Relaxed point defects in Ta3Al2C (P4132)

Each is one defect in a periodic cell, named by the atoms that it adds and removes. Nearby atoms may have rearranged, and its site needn't be the most stable one. Unless it was free, the lattice is the bulk crystal's, which may come from another functional.

One interstitial He atom (Al16C8HeTa24), relaxed in r2SCAN with the lattice free:
49
Lattice="7.0889 7.0715 0.0018 7.0803 0.0104 7.0741 0.0036 -7.0769 -7.0881" pbc="T T T"
Al 0.543 -6.574 -6.579
Ta 3.873 -2.636 -4.989
C 2.681 -4.412 -4.423
Ta 5.677 -0.323 -4.41
Al 6.625 -3.025 -4.032
Ta 8.009 1.453 -3.851
Ta 4.455 -4.987 -3.228
Al 10.169 -0.498 -3.064
Al 3.119 -0.487 -2.994
Ta 2.118 -3.227 -2.635
C 6.242 0.886 -2.647
Al 4.848 -2.283 -2.268
Ta 7.433 -0.897 -2.091
Ta 6.799 -4.431 -1.472
Ta 6.798 2.657 -1.446
Al 9.379 1.242 -1.252
C 8 -2.634 -0.873
Ta 5.034 0.316 -0.876
Ta 12.124 0.334 -0.907
C 8.001 4.421 -0.876
Al 4.058 -4.047 -0.505
Al 4.074 3.04 -0.517
Ta 9.917 -1.472 -0.416
Ta 2.686 -1.45 -0.298
Ta 6.133 -2.135 0.293
Ta 6.231 5.004 0.326
He 8.417 -1.126 0.533
Al 7.511 0.687 0.52
Ta 8.56 -3.857 0.87
C 4.439 -0.866 0.895
C 11.582 -0.854 0.891
Ta 8.566 3.242 0.901
Al 5.788 2.338 1.294
Al 12.932 2.26 1.257
Ta 3.248 0.897 1.456
Ta 10.37 0.898 1.452
Ta 10.979 4.414 2.084
Al 8.388 5.809 2.279
Al 8.393 -1.272 2.497
Ta 5.685 -0.31 2.62
C 9.774 2.654 2.659
Al 6.607 -3.045 3.018
Ta 8.013 1.44 3.209
Ta 11.553 2.089 3.852
C 6.227 0.887 4.402
Ta 9.215 3.857 4.424
Al 11.955 4.811 4.785
Ta 7.435 -0.858 5.022
Al 9.381 1.284 5.813
